Relaxed point defects in Fe3Se4S2 (Pm)

Each is one defect in a periodic cell, named by the atoms that it adds and removes. Nearby atoms may have rearranged, and its site needn't be the most stable one. Unless it was free, the lattice is the bulk crystal's, which may come from another functional.

One S vacancy (Fe24S15Se32, charge -4, atomic moments summing to 2 μB), relaxed in r2SCAN:
71
Lattice="7.4213 -7.035 0.009 7.4213 7.035 0.009 -1.7073 0 10.6792" pbc="T T T"
Fe 14.832 -0.003 0.019
Fe 3.691 -1.761 0.067
Fe 11.11 -1.762 0.072
Fe 11.106 1.756 0.074
Se 9.691 -3.563 0.57
Se 2.273 0.046 0.556
Se 9.654 0.003 0.611
Se 9.655 3.512 0.612
Se 7.091 -5.277 1.542
Se 7.093 -1.763 1.542
Se 7.096 5.277 1.543
Se 6.92 1.755 1.621
S 4.641 -1.758 2.135
S 12.061 -1.763 2.143
S 12.074 1.757 2.132
Se 9.541 -3.538 3.086
Se 2.12 0.014 3.077
Se 9.521 0.011 3.099
Se 9.522 3.502 3.099
Fe 4.371 -3.536 3.586
Fe 4.367 -0.092 3.649
Fe 11.791 0.012 3.595
Fe 4.366 3.609 3.642
Fe 8.079 -5.278 3.679
Fe 8.093 -1.757 3.682
Fe 8.123 1.756 3.735
Fe 8.092 5.269 3.681
Se 6.631 -3.512 4.206
Se 6.634 0.007 4.191
Se 14.052 -0.009 4.214
Se 6.631 3.509 4.19
Se 4.088 1.757 5.041
Se 11.46 1.755 5.131
Se 4.028 -1.799 5.155
Se 11.448 -1.725 5.165
S 1.596 -1.789 5.74
S 9.017 -1.726 5.748
S 1.607 1.758 5.707
S 9.018 1.761 5.764
Se 6.48 -3.526 6.686
Se -0.942 0.007 6.675
Se 6.479 -0.01 6.686
Se 6.478 3.526 6.686
Fe 5.027 -5.277 7.236
Fe 8.734 -3.517 7.185
Fe 1.313 0.001 7.181
Fe 8.733 0.006 7.237
Fe 5.058 1.758 7.237
Fe 8.734 3.51 7.237
Fe 5.057 -1.78 7.27
Fe 5.058 5.298 7.271
Se 3.578 -3.519 7.77
Se 3.592 -0.014 7.758
Se 11 0.002 7.781
Se 3.591 3.534 7.757
S 1.036 1.757 8.588
S 8.442 -1.77 8.685
S 1.02 -1.749 8.678
S 8.436 1.758 8.693
S 5.986 -5.274 9.24
S 6.003 -1.747 9.279
S 5.989 1.759 9.287
S 6.002 5.263 9.28
Se 3.427 -3.517 10.201
Se 10.849 -0.005 10.212
Se 3.396 0.063 10.255
Se 3.395 3.449 10.263
Fe 1.888 1.759 10.489
Fe 5.702 -3.515 10.686
Fe 5.729 0.002 10.677
Fe 5.73 3.515 10.677

One S vacancy (Fe24S15Se32, charge +1, atomic moments summing to 2.9 μB), relaxed in r2SCAN:
71
Lattice="7.4213 -7.035 0.009 7.4213 7.035 0.009 -1.7073 0 10.6792" pbc="T T T"
Fe 14.825 0 0.018
Fe 3.679 -1.757 0.063
Fe 11.101 -1.759 0.069
Fe 11.107 1.759 0.067
Fe 3.758 1.758 0.213
Se 9.663 -3.532 0.618
Se 2.241 0.013 0.609
Se 9.658 0.006 0.617
Se 9.662 3.516 0.62
Se 7.06 -5.276 1.563
Se 7.054 -1.751 1.551
Se 7.082 1.759 1.562
Se 7.06 5.267 1.56
S 4.66 -1.757 2.126
S 12.084 -1.755 2.132
S 12.087 1.764 2.132
S 4.664 1.757 2.162
Se 9.508 -3.509 3.084
Se 2.086 -0.003 3.075
Se 9.523 0.012 3.066
Se 9.522 3.515 3.077
Fe 4.369 -3.518 3.582
Fe 4.36 0.002 3.579
Fe 11.793 0.005 3.582
Fe 4.362 3.52 3.577
Fe 8.083 -5.272 3.7
Fe 8.084 -1.736 3.66
Fe 8.093 1.762 3.695
Fe 8.086 5.268 3.684
Se 6.626 -3.505 4.221
Se 6.623 0.008 4.214
Se 14.042 -0.001 4.224
Se 6.622 3.517 4.219
Se 4.027 -1.764 5.122
Se 11.451 -1.746 5.124
Se 4.028 1.758 5.128
Se 11.442 1.758 5.13
S 1.626 -1.805 5.692
S 9.072 -1.679 5.656
S 1.624 1.712 5.743
S 9.037 1.761 5.742
Se 6.472 -3.504 6.685
Se -0.938 -0.021 6.667
Se 6.478 -0.002 6.67
Se 6.474 3.517 6.672
Fe 8.759 -3.399 7.12
Fe 1.339 -0.124 7.111
Fe 8.736 -0.003 7.212
Fe 5.051 1.757 7.248
Fe 8.735 3.518 7.207
Fe 5.049 -5.278 7.273
Fe 5.052 -1.756 7.264
Fe 5.049 5.272 7.263
Se 3.576 -3.51 7.775
Se 3.568 0.014 7.776
Se 11 -0.008 7.784
Se 3.579 3.498 7.779
S 0.982 -1.769 8.698
S 8.405 -1.751 8.72
S 8.417 1.756 8.689
S 5.94 -5.28 9.295
S 6.019 -1.756 9.268
S 6.043 1.761 9.254
S 6.028 5.279 9.263
Se 3.416 -3.512 10.19
Se 3.428 0 10.216
Se 10.839 -0.007 10.198
Se 3.433 3.515 10.219
Fe 5.696 -3.516 10.685
Fe 5.712 0.002 10.683
Fe 5.718 3.519 10.687

One S vacancy (Fe24S15Se32, charge -1, atomic moments summing to 0.9 μB), loosely relaxed in r2SCAN:
71
Lattice="7.4213 -7.035 0.009 7.4213 7.035 0.009 -1.7073 0 10.6792" pbc="T T T"
Fe 7.412 -3.516 0.013
Fe 14.833 -0.003 0.024
Fe 3.685 -1.761 0.065
Fe 11.106 -1.76 0.074
Fe 11.106 1.757 0.069
Se 9.679 -3.537 0.597
Se 2.258 0.019 0.587
Se 9.649 0.009 0.616
Se 9.648 3.506 0.616
Se 7.084 -1.756 1.548
Se 7.083 5.268 1.549
Se 7.075 -5.278 1.55
Se 6.863 1.755 1.623
S 4.668 -1.76 2.121
S 12.087 -1.76 2.133
S 12.081 1.759 2.13
Se 9.535 -3.523 3.079
Se 2.114 0.005 3.069
Se 9.514 0.013 3.085
Se 9.514 3.502 3.085
Fe 4.368 -3.517 3.582
Fe 4.368 -0.081 3.645
Fe 11.789 -0.005 3.592
Fe 4.366 3.597 3.646
Fe 8.088 -5.277 3.685
Fe 8.091 -1.759 3.689
Fe 8.101 1.757 3.722
Fe 8.09 5.274 3.688
Se 6.632 -3.517 4.21
Se 6.64 -0.008 4.226
Se 14.053 -0.002 4.219
Se 6.638 3.525 4.225
Se 4.031 -1.781 5.136
Se 11.451 -1.741 5.143
Se 4.052 1.758 5.09
Se 11.449 1.757 5.133
S 1.611 -1.76 5.73
S 9.031 -1.757 5.739
S 1.614 1.759 5.714
S 9.033 1.76 5.749
Se 6.478 -3.523 6.674
Se -0.943 0.002 6.664
Se 6.485 -0.003 6.684
Se 6.486 3.517 6.683
Fe 5.039 -5.277 7.239
Fe 8.735 -3.521 7.193
Fe 1.313 0.003 7.186
Fe 8.741 0 7.221
Fe 5.057 1.757 7.243
Fe 8.741 3.515 7.222
Fe 5.054 -1.759 7.25
Fe 5.055 5.273 7.251
Se 3.584 -3.518 7.771
Se 3.584 -0.001 7.77
Se 11.007 0 7.78
Se 3.584 3.519 7.77
S 1.008 1.757 8.618
S 1.007 -1.755 8.676
S 8.429 -1.768 8.684
S 8.427 1.757 8.69
S 6.015 -5.276 9.243
S 6.026 -1.75 9.268
S 6.014 1.76 9.28
S 6.024 5.266 9.268
Se 3.428 -3.517 10.189
Se 3.419 0.021 10.206
Se 10.848 -0.004 10.199
Se 3.418 3.491 10.209
Fe 1.915 1.758 10.582
Fe 5.712 -0.002 10.678
Fe 5.712 3.518 10.678

One S vacancy (Fe24S15Se32, charge -3, atomic moments summing to 2.9 μB), relaxed in r2SCAN:
71
Lattice="7.4213 -7.035 0.009 7.4213 7.035 0.009 -1.7073 0 10.6792" pbc="T T T"
Fe 3.688 -1.762 0.065
Fe 11.109 -1.761 0.073
Fe 11.103 1.755 0.076
Se 9.677 -3.543 0.588
Se 2.256 0.023 0.575
Se 9.651 0.005 0.616
Se 9.652 3.509 0.617
Se 7.081 -5.278 1.546
Se 7.089 -1.764 1.545
Se 7.09 5.277 1.545
Se 6.883 1.757 1.603
S 4.65 -1.761 2.134
S 12.07 -1.76 2.143
S 12.076 1.758 2.133
Se 9.544 -3.541 3.083
Se 2.123 0.02 3.074
Se 9.514 0.011 3.095
Se 9.514 3.503 3.094
Fe 4.365 -3.536 3.585
Fe 4.362 -0.096 3.645
Fe 11.786 0.015 3.594
Fe 4.362 3.611 3.642
Fe 8.081 -5.277 3.682
Fe 8.088 -1.759 3.681
Fe 8.108 1.757 3.73
Fe 8.088 5.273 3.68
Se 6.627 -3.513 4.208
Se 6.628 0.007 4.191
Se 14.049 -0.007 4.216
Se 6.626 3.511 4.19
Se 4.084 1.755 5.039
Se 11.455 1.756 5.134
Se 4.022 -1.796 5.156
Se 11.443 -1.727 5.166
S 1.598 -1.791 5.741
S 9.02 -1.725 5.749
S 1.612 1.759 5.711
S 9.018 1.761 5.758
Se 6.483 -3.523 6.681
Se -0.939 0.004 6.671
Se 6.483 -0.011 6.681
Se 6.482 3.527 6.681
Fe 5.038 -5.276 7.236
Fe 8.739 -3.518 7.196
Fe 1.316 0.001 7.19
Fe 8.733 0.007 7.24
Fe 5.061 1.758 7.238
Fe 8.733 3.509 7.24
Fe 5.059 -1.778 7.272
Fe 5.059 5.295 7.273
Se 3.582 -3.52 7.774
Se 3.592 -0.007 7.757
Se 11.004 0.003 7.784
Se 3.592 3.525 7.757
S 1.019 1.758 8.604
S 1.011 -1.754 8.679
S 8.433 -1.767 8.688
S 8.428 1.756 8.696
S 6.004 -5.274 9.241
S 6.019 -1.752 9.274
S 6.011 1.76 9.278
S 6.018 5.269 9.274
Se 3.427 -3.521 10.198
Se 3.425 0.021 10.211
Se 10.849 -0.002 10.208
Se 3.425 3.492 10.211
Fe 1.916 1.758 10.562
Fe 5.707 -3.516 10.686
Fe 5.724 -0.004 10.671
Fe 13.129 -0.002 10.695
Fe 5.724 3.52 10.671

One interstitial Fe atom (Fe25S16Se32, charge +2, atomic moments summing to 4 μB), loosely relaxed in r2SCAN:
73
Lattice="7.4213 -7.035 0.009 7.4213 7.035 0.009 -1.7073 0 10.6792" pbc="T T T"
Fe 7.405 0.006 0.012
Fe 14.794 -0.022 0.043
Fe 3.713 1.772 0.047
Fe 7.418 3.519 0.013
Fe 7.301 -3.495 0.058
Fe 11.111 -1.764 0.059
Fe 3.66 -1.739 0.062
Fe 11.081 1.756 0.075
Se 2.217 0.02 0.599
Se 9.648 -0.005 0.621
Se 9.647 3.525 0.627
Se 9.645 -3.512 0.671
Se 7.022 -5.292 1.588
Se 7.033 -1.727 1.576
Se 7.059 1.764 1.558
Se 7.053 5.264 1.569
S 12.082 -1.751 2.139
S 4.638 -1.741 2.125
S 4.666 1.762 2.127
S 12.059 1.759 2.137
Se 9.517 -3.514 3.139
Se 2.095 0.01 3.062
Se 9.519 0.003 3.081
Se 9.511 3.524 3.084
Fe 4.366 -3.512 3.576
Fe 4.365 0.007 3.577
Fe 11.786 0.008 3.595
Fe 4.362 3.525 3.581
Fe 8.084 -5.267 3.687
Fe 8.085 -1.754 3.683
Fe 8.085 1.761 3.685
Fe 8.083 5.285 3.688
Se 6.625 -3.512 4.136
Se 6.625 0.004 4.222
Se 14.047 0.011 4.243
Se 6.629 3.523 4.22
Se 4.005 -1.752 5.115
Se 11.456 -1.743 5.13
Se 4.032 1.757 5.115
Se 11.425 1.763 5.132
S 1.614 -1.762 5.721
S 9.06 -1.728 5.716
S 1.651 1.751 5.697
S 9.032 1.77 5.736
Se 6.482 -3.504 6.588
Se -0.923 0.025 6.681
Se 6.488 -0.006 6.67
Se 6.485 3.527 6.665
Fe 8.842 -3.485 7.164
Fe 1.352 -0.024 7.19
Fe 8.748 0.009 7.209
Fe 5.071 1.757 7.239
Fe 8.731 3.52 7.213
Fe 5.071 5.299 7.248
Fe 5.025 -5.252 7.273
Fe 5.041 -1.766 7.256
Se 3.554 -3.503 7.771
Se 3.615 -0.006 7.758
Se 11.004 -0.001 7.771
Se 3.658 3.537 7.755
S 1.281 1.7 8.603
S 0.981 -1.757 8.677
S 8.549 -1.743 8.664
S 8.394 1.76 8.689
Fe 7.188 -3.802 8.923
S 5.734 -5.343 9.35
S 5.885 -1.735 9.287
S 6.047 1.764 9.253
S 6.041 5.281 9.261
Se 3.347 -3.501 10.203
Se 3.425 -0.002 10.194
Se 10.813 -0.01 10.207
Se 3.451 3.527 10.187

One interstitial Fe atom (Fe25S16Se32, charge +4, atomic moments summing to 1.9 μB), loosely relaxed in r2SCAN:
73
Lattice="7.4213 -7.035 0.009 7.4213 7.035 0.009 -1.7073 0 10.6792" pbc="T T T"
Fe 7.41 -3.511 0.025
Fe 0.017 0.014 0.019
Fe 7.411 -0.007 0.025
Fe 7.44 3.505 0.027
Fe 3.686 -1.757 0.065
Fe 11.104 1.734 0.078
Fe 3.68 1.785 0.067
Fe 11.09 -1.761 0.164
Se 2.254 0.004 0.624
Se 9.676 3.514 0.632
Se 9.628 -3.529 0.653
Se 9.632 0.01 0.652
Se 7.063 -5.272 1.58
Se 7.033 -1.76 1.575
Se 7.065 1.751 1.579
Se 7.084 5.274 1.568
S 4.671 -1.754 2.123
S 4.672 1.758 2.135
S 12.092 1.768 2.143
S 12.097 -1.757 2.173
Se 9.516 -3.517 3.105
Se 2.102 0.003 3.077
Se 9.516 0.002 3.104
Se 9.523 3.518 3.086
Fe 4.355 -3.512 3.583
Fe 4.356 -0.001 3.584
Fe 11.781 0.005 3.599
Fe 4.36 3.517 3.591
Fe 8.081 -5.279 3.708
Fe 8.075 -1.756 3.7
Fe 8.08 1.763 3.708
Fe 8.086 5.277 3.695
Se 6.608 -3.513 4.221
Se 6.607 -0.003 4.222
Se 14.033 -0.003 4.232
Se 6.613 3.52 4.224
Se 4.004 -1.759 5.139
Se 11.442 -1.759 5.138
Se 4.022 1.736 5.12
Se 11.443 1.782 5.128
S 1.631 -1.754 5.737
S 9.038 -1.756 5.724
S 1.617 1.744 5.731
S 9.037 1.782 5.739
Se 6.483 -3.5 6.661
Se -0.918 0.006 6.655
Se 6.483 -0.015 6.662
Se 6.502 3.514 6.664
Fe 5.09 -5.248 7.246
Fe 8.741 -3.52 7.209
Fe 1.317 0 7.217
Fe 8.742 0.004 7.208
Fe 5.09 1.732 7.245
Fe 8.737 3.521 7.226
Fe 5.067 5.278 7.238
Fe 5.043 -1.759 7.262
Se 11.021 0.138 7.661
Se 3.598 3.382 7.659
Se 3.58 -3.51 7.782
Se 3.581 -0.007 7.782
S 0.985 -1.76 8.69
S 8.273 -1.762 8.663
S 0.976 1.759 8.69
S 8.397 1.755 8.699
Fe 10.402 -1.753 8.773
S 6.091 5.281 9.249
S 6.082 -5.247 9.255
S 5.927 -1.755 9.287
S 6.085 1.737 9.255
Se 3.427 -3.521 10.189
Se 3.427 0.007 10.189
Se 10.918 0.072 10.271
Se 3.498 3.445 10.259

One interstitial Fe atom (Fe25S16Se32, charge -2), loosely relaxed in r2SCAN:
73
Lattice="7.4213 -7.035 0.009 7.4213 7.035 0.009 -1.7073 0 10.6792" pbc="T T T"
Fe 7.406 0.001 0.023
Fe 14.824 0.002 0.037
Fe 7.436 3.519 0.012
Fe 7.216 -3.516 0.09
Fe 11.197 -1.757 0.104
Fe 3.657 -1.744 0.058
Fe 11.077 1.746 0.062
Fe 3.778 1.76 0.096
Se 9.665 -3.515 0.533
Se 2.238 0.047 0.575
Se 9.659 -0.043 0.583
Se 9.65 3.519 0.615
Se 7.051 -5.284 1.58
Se 7.053 -1.75 1.578
Se 7.087 1.754 1.558
Se 7.088 5.281 1.558
S 12.077 -1.755 2.147
S 4.632 -1.743 2.125
S 12.054 1.746 2.133
S 4.655 1.76 2.138
Se 9.509 -3.517 3.11
Se 2.098 0.007 3.066
Se 9.519 -0.008 3.078
Se 9.513 3.518 3.091
Fe 4.353 -3.518 3.572
Fe 4.365 0.002 3.579
Fe 11.787 -0.001 3.588
Fe 4.379 3.52 3.582
Fe 8.088 -5.282 3.691
Fe 8.086 -1.752 3.689
Fe 8.085 1.757 3.683
Fe 8.083 5.279 3.686
Se 6.63 -3.516 4.196
Se 6.624 -0.003 4.226
Se 14.046 0.008 4.232
Se 6.63 3.519 4.207
Se 4.016 -1.76 5.103
Se 11.458 -1.748 5.125
Se 4.037 1.747 5.115
Se 11.436 1.758 5.112
S 1.588 -1.75 5.727
S 9.043 -1.753 5.718
S 1.619 1.756 5.711
S 9.007 1.753 5.737
Se -0.95 0.045 6.695
Se 6.471 -0.046 6.703
Se 6.48 3.518 6.671
Se 6.46 -3.516 6.754
Fe 8.914 -3.519 7.128
Fe 4.946 -5.276 7.221
Fe 4.942 -1.758 7.221
Fe 1.318 -0.003 7.188
Fe 8.741 0.005 7.19
Fe 5.07 1.746 7.247
Fe 8.71 3.517 7.212
Fe 5.07 5.289 7.251
Se 3.516 -3.517 7.739
Se 3.674 3.519 7.746
Se 3.57 0.01 7.753
Se 10.992 -0.007 7.761
S 8.683 -1.843 8.645
S 1.26 1.841 8.637
S 0.988 -1.744 8.669
S 8.408 1.744 8.677
Fe 7.222 -3.527 8.99
S 5.773 -5.19 9.297
S 5.776 -1.844 9.296
S 6.03 1.744 9.262
S 6.031 5.294 9.263
Se 3.325 -3.517 10.206
Se 3.433 -0.008 10.201
Se 10.853 0.008 10.209
Se 3.486 3.518 10.215

One interstitial Fe atom (Fe25S16Se32, charge +1, atomic moments summing to 3 μB), loosely relaxed in r2SCAN:
73
Lattice="7.4213 -7.035 0.009 7.4213 7.035 0.009 -1.7073 0 10.6792" pbc="T T T"
Fe 7.408 0.005 0.014
Fe 7.418 3.517 0.013
Fe 7.3 -3.489 0.058
Fe 11.108 -1.764 0.069
Fe 3.662 -1.741 0.057
Fe 14.787 -0.034 0.057
Fe 3.727 1.763 0.056
Fe 11.082 1.758 0.073
Se 2.218 0.022 0.595
Se 9.649 -0.004 0.619
Se 9.648 3.526 0.623
Se 9.646 -3.517 0.655
Se 7.024 -5.286 1.588
Se 7.041 -1.73 1.574
Se 7.063 1.763 1.557
Se 7.056 5.26 1.572
S 12.078 -1.753 2.142
S 4.641 -1.74 2.121
S 4.663 1.767 2.127
S 12.06 1.759 2.137
Se 9.519 -3.513 3.132
Se 2.099 0.008 3.063
Se 9.522 0.004 3.084
Se 9.516 3.523 3.085
Fe 4.367 -3.512 3.571
Fe 4.37 0.008 3.574
Fe 11.789 0.01 3.597
Fe 4.367 3.525 3.584
Fe 8.091 -5.268 3.681
Fe 8.09 -1.753 3.684
Fe 8.088 1.763 3.685
Fe 8.086 5.282 3.687
Se 6.629 -3.515 4.163
Se 6.628 0.005 4.219
Se 14.051 0.012 4.241
Se 6.632 3.524 4.22
Se 4.011 -1.753 5.107
Se 11.455 -1.74 5.131
Se 4.032 1.758 5.114
Se 11.435 1.771 5.131
S 1.614 -1.761 5.72
S 9.055 -1.727 5.72
S 1.65 1.759 5.695
S 9.033 1.769 5.738
Se 6.484 -3.478 6.636
Se -0.929 0.033 6.682
Se 6.48 0.004 6.669
Se 6.482 3.531 6.668
Fe 8.849 -3.477 7.156
Fe 5.024 -1.741 7.241
Fe 1.351 -0.027 7.175
Fe 8.739 0.01 7.208
Fe 5.067 1.765 7.242
Fe 8.727 3.52 7.211
Fe 5.014 -5.251 7.268
Fe 5.067 5.301 7.253
Se 3.553 -3.498 7.765
Se 3.606 0 7.753
Se 10.997 0.002 7.772
Se 3.65 3.542 7.754
S 1.283 1.696 8.599
S 0.989 -1.753 8.67
S 8.524 -1.759 8.673
S 8.399 1.762 8.688
Fe 7.182 -3.877 8.921
S 5.904 -1.745 9.265
S 6.04 1.764 9.254
S 6.032 5.281 9.265
S 5.732 -5.352 9.361
Se 3.353 -3.499 10.202
Se 3.431 -0.004 10.192
Se 10.812 -0.014 10.211
Se 3.449 3.524 10.191

One interstitial Fe atom (Fe25S16Se32, charge +3, atomic moments summing to 3 μB), loosely relaxed in r2SCAN:
73
Lattice="7.4213 -7.035 0.009 7.4213 7.035 0.009 -1.7073 0 10.6792" pbc="T T T"
Fe 7.41 -3.512 0.024
Fe 0.011 0.014 0.024
Fe 7.41 -0.007 0.024
Fe 7.432 3.504 0.032
Fe 3.684 -1.756 0.063
Fe 3.684 1.767 0.068
Fe 11.105 1.753 0.079
Fe 11.096 -1.758 0.17
Se 9.641 -3.527 0.648
Se 2.249 0.003 0.622
Se 9.641 0.014 0.649
Se 9.672 3.52 0.631
Se 7.066 -5.269 1.579
Se 7.041 -1.76 1.571
Se 7.067 1.748 1.576
Se 7.084 5.274 1.569
S 4.668 -1.755 2.124
S 4.668 1.751 2.139
S 12.087 1.773 2.148
S 12.095 -1.756 2.181
Se 9.521 -3.519 3.099
Se 2.104 0 3.076
Se 9.519 0.002 3.099
Se 9.524 3.519 3.085
Fe 4.362 -3.51 3.583
Fe 4.363 -0.004 3.583
Fe 11.787 0.006 3.602
Fe 4.366 3.515 3.591
Fe 8.085 -5.278 3.705
Fe 8.082 -1.76 3.699
Fe 8.084 1.763 3.705
Fe 8.086 5.279 3.691
Se 6.616 -3.511 4.221
Se 6.617 -0.003 4.221
Se 14.042 0 4.233
Se 6.622 3.52 4.222
Se 4.008 -1.759 5.134
Se 11.445 -1.758 5.127
Se 4.028 1.733 5.114
Se 11.448 1.786 5.122
S 1.627 -1.754 5.733
S 9.038 -1.756 5.722
S 1.617 1.744 5.727
S 9.037 1.782 5.736
Se 6.479 -3.501 6.665
Se -0.923 0.009 6.657
Se 6.479 -0.016 6.664
Se 6.498 3.509 6.664
Fe 5.083 -5.245 7.249
Fe 8.738 -3.526 7.204
Fe 1.313 -0.002 7.214
Fe 8.738 0.01 7.203
Fe 5.082 1.728 7.245
Fe 8.732 3.523 7.223
Fe 5.065 5.277 7.23
Fe 5.039 -1.759 7.263
Se 3.597 3.381 7.648
Se 11.018 0.141 7.653
Se 3.575 -3.506 7.78
Se 3.577 -0.008 7.78
S 0.985 -1.76 8.687
S 8.29 -1.76 8.666
S 0.98 1.753 8.693
S 8.4 1.762 8.702
Fe 10.422 -1.754 8.784
S 6.069 -5.247 9.262
S 5.926 -1.756 9.292
S 6.071 1.735 9.261
S 6.069 5.28 9.255
Se 3.425 -3.518 10.19
Se 3.426 0.002 10.19
Se 10.902 0.075 10.291
Se 3.482 3.441 10.279

One interstitial Fe atom (Fe25S16Se32, charge -1, atomic moments summing to 2.9 μB), loosely relaxed in r2SCAN:
73
Lattice="7.4213 -7.035 0.009 7.4213 7.035 0.009 -1.7073 0 10.6792" pbc="T T T"
Fe 7.398 0.012 0.029
Fe 7.431 3.519 0.013
Fe 7.236 -3.503 0.104
Fe 11.163 -1.752 0.083
Fe 3.664 -1.739 0.054
Fe 14.814 -0.02 0.052
Fe 3.733 1.773 0.06
Fe 11.085 1.752 0.064
Se 9.632 -3.492 0.595
Se 2.231 0.035 0.588
Se 9.655 -0.021 0.601
Se 9.653 3.523 0.617
Se 7.033 -5.284 1.59
Se 7.038 -1.737 1.582
Se 7.071 1.763 1.558
Se 7.072 5.27 1.564
S 12.076 -1.755 2.145
S 4.633 -1.739 2.128
S 4.65 1.769 2.126
S 12.053 1.75 2.141
Se 9.505 -3.515 3.116
Se 2.085 0.006 3.064
Se 9.508 0 3.079
Se 9.503 3.518 3.088
Fe 4.344 -3.514 3.569
Fe 4.351 0.006 3.575
Fe 11.775 0.005 3.591
Fe 4.363 3.523 3.582
Fe 8.08 -5.28 3.692
Fe 8.078 -1.746 3.692
Fe 8.077 1.761 3.692
Fe 8.076 5.277 3.692
Se 6.616 -3.513 4.177
Se 6.614 0.002 4.222
Se 14.039 0.008 4.233
Se 6.62 3.52 4.21
Se 4.02 -1.759 5.107
Se 11.462 -1.743 5.126
Se 4.041 1.751 5.112
Se 11.444 1.767 5.128
S 1.603 -1.759 5.723
S 9.055 -1.739 5.713
S 1.641 1.76 5.692
S 9.023 1.76 5.741
Se 6.503 -3.494 6.692
Se -0.936 0.034 6.683
Se 6.481 -0.023 6.687
Se 6.484 3.522 6.67
Fe 8.907 -3.503 7.112
Fe 5.002 -5.261 7.249
Fe 4.989 -1.751 7.232
Fe 1.336 -0.024 7.177
Fe 8.752 0.01 7.193
Fe 5.07 1.753 7.249
Fe 8.722 3.517 7.213
Fe 5.072 5.296 7.254
Se 3.59 0.001 7.746
Se 3.667 3.53 7.743
Se 3.546 -3.511 7.751
Se 11.005 0.005 7.761
S 8.621 -1.796 8.646
S 1.258 1.748 8.586
S 0.998 -1.751 8.67
S 8.415 1.752 8.683
Fe 7.235 -3.743 8.972
S 5.779 -5.28 9.348
S 5.822 -1.79 9.301
S 6.03 1.754 9.26
S 6.028 5.287 9.265
Se 3.341 -3.508 10.209
Se 3.428 0.004 10.2
Se 10.844 -0.001 10.214
Se 3.465 3.523 10.201

One interstitial Se atom (Fe24S16Se33, charge +2), loosely relaxed in r2SCAN:
73
Lattice="7.4213 -7.035 0.009 7.4213 7.035 0.009 -1.7073 0 10.6792" pbc="T T T"
Fe 7.374 -6.988 0.038
Fe 7.419 0.028 0.019
Fe 7.416 3.542 0.012
Fe 7.349 -3.493 0.063
Fe 3.692 -1.756 0.086
Fe 11.115 -1.722 0.092
Fe 3.706 1.763 0.076
Fe 11.105 1.781 0.07
Se 9.662 0.033 0.632
Se 9.657 3.53 0.632
Se 2.216 -0.005 0.738
Se 9.63 -3.458 0.775
Se 7.028 -5.248 1.613
Se 7.048 -1.716 1.58
Se 7.073 1.785 1.561
Se 7.05 5.29 1.573
S 4.663 -1.733 2.138
S 12.092 -1.728 2.145
S 12.082 1.783 2.144
S 4.68 1.78 2.15
Se 2.096 0.018 3.14
Se 9.534 0.037 3.078
Se 9.53 3.536 3.078
Se 9.523 -3.48 3.173
Fe 4.382 -3.495 3.58
Fe 4.373 0.024 3.596
Fe 11.808 0.03 3.592
Fe 4.379 3.544 3.598
Fe 8.089 -5.25 3.731
Fe 8.092 -1.702 3.691
Fe 8.099 1.787 3.684
Fe 8.091 5.28 3.691
Se 6.634 -3.477 4.203
Se 6.634 0.042 4.221
Se 14.061 0.017 4.234
Se 6.637 3.533 4.221
Se 4.043 -1.753 5.118
Se 11.472 -1.712 5.127
Se 4.03 1.783 5.137
Se 11.455 1.783 5.137
S 1.663 -1.817 5.678
S 9.089 -1.64 5.68
S 9.064 1.785 5.724
S 1.65 1.792 5.777
Se 6.497 -3.456 6.623
Se -0.909 -0.004 6.65
Se 6.503 0.042 6.663
Se 6.502 3.528 6.666
Fe 8.82 -3.31 7.102
Fe 1.415 -0.168 7.161
Fe 8.768 0.085 7.205
Fe 5.068 1.784 7.246
Fe 8.766 3.478 7.208
Fe 5.073 -5.249 7.307
Fe 5.083 -1.735 7.252
Fe 5.082 5.303 7.254
Se 3.633 3.574 7.745
Se 3.601 -3.487 7.774
Se 3.653 -0.013 7.754
Se 11.027 0.023 7.779
S 1.038 -1.908 8.66
S 8.463 -1.572 8.667
S 8.425 1.781 8.684
Se 8.204 -4.254 8.919
S 0.924 0.693 8.921
S 6.014 -1.715 9.268
S 6.048 1.785 9.257
S 6.024 5.292 9.263
S 5.72 -5.237 9.364
Se 3.395 -3.485 10.209
Se 3.467 -0.011 10.201
Se 10.824 0.016 10.21
Se 3.453 3.557 10.189
